Relaxed surfaces of CaPt (Cmcm)

Miller indices refer to the conventional cell with roughly a = 3.9 Å, b = 10.7 Å, c = 4.4 Å. A slab's termination, or an adsorbate's site, needn't be the most stable one. Unless it was free, the lattice is the bulk crystal's, which may come from another functional.

A (010) slab (6 Ca and 6 Pt atoms), relaxed in r2SCAN:
12
Lattice="3.9429 0 0 0 4.3663 0 0 0 28.6183" pbc="T T F"
Ca 0 1.092 7.545
Pt 1.971 3.275 8.211
Pt 1.971 1.092 9.823
Ca 0 3.275 10.508
Ca 1.971 1.092 12.81
Pt 0 3.275 13.497
Pt 0 1.092 15.121
Ca 1.971 3.275 15.809
Ca 0 1.092 18.11
Pt 1.971 3.275 18.796
Pt 1.971 1.092 20.408
Ca 0 3.275 21.073

A (111) slab (12 Ca and 12 Pt atoms), relaxed in r2SCAN:
24
Lattice="5.6517 0 0 -1.3754 5.72 0 0 0 30.1012" pbc="T T F"
Ca 1.389 2.812 7.735
Pt 0.055 5.575 7.686
Ca 4.207 0.474 8.351
Pt 4.152 3.499 8.459
Pt 0.074 2.224 10.303
Ca 0.017 5.227 10.528
Ca 2.879 2.887 11.11
Pt 4.197 0.185 11.318
Pt 4.348 4.603 13.164
Ca 0.032 1.902 13.33
Ca 1.491 5.269 13.951
Pt 2.823 2.561 14.126
Pt 4.355 1.268 15.976
Ca 4.311 4.279 16.15
Ca 1.493 1.927 16.771
Pt 1.454 4.945 16.937
Pt 2.98 3.644 18.783
Ca 4.298 0.942 18.992
Ca 0.133 4.322 19.574
Pt 1.451 1.604 19.798
Pt 3.025 0.33 21.642
Ca 2.97 3.355 21.751
Ca 0.137 1.017 22.366
Pt 0.095 3.974 22.415

A (101) slab (14 Ca and 14 Pt atoms), relaxed in r2SCAN:
28
Lattice="5.8831 0 0 0 10.5934 0 0 0 23.7989" pbc="T T F"
Ca 2.073 6.807 7.595
Ca 5.014 9.084 7.595
Pt 4.978 6.211 7.7
Pt 2.037 9.679 7.7
Pt 3.741 0.824 8.956
Ca 0.837 1.516 8.976
Ca 3.779 3.78 8.976
Pt 0.799 4.472 8.956
Pt 2.454 6.094 10.409
Pt 5.396 9.796 10.409
Ca 5.393 6.799 10.472
Ca 2.452 9.091 10.472
Pt 1.109 0.856 11.899
Ca 4.051 1.473 11.899
Ca 1.109 3.824 11.899
Pt 4.051 4.44 11.899
Ca 2.708 6.799 13.327
Ca 5.649 9.091 13.327
Pt 5.647 6.094 13.39
Pt 2.706 9.796 13.39
Pt 4.361 0.824 14.843
Ca 1.381 1.516 14.823
Ca 4.322 3.78 14.823
Pt 1.419 4.472 14.843
Pt 3.123 6.211 16.098
Pt 0.182 9.679 16.098
Ca 0.145 6.807 16.204
Ca 3.087 9.084 16.204
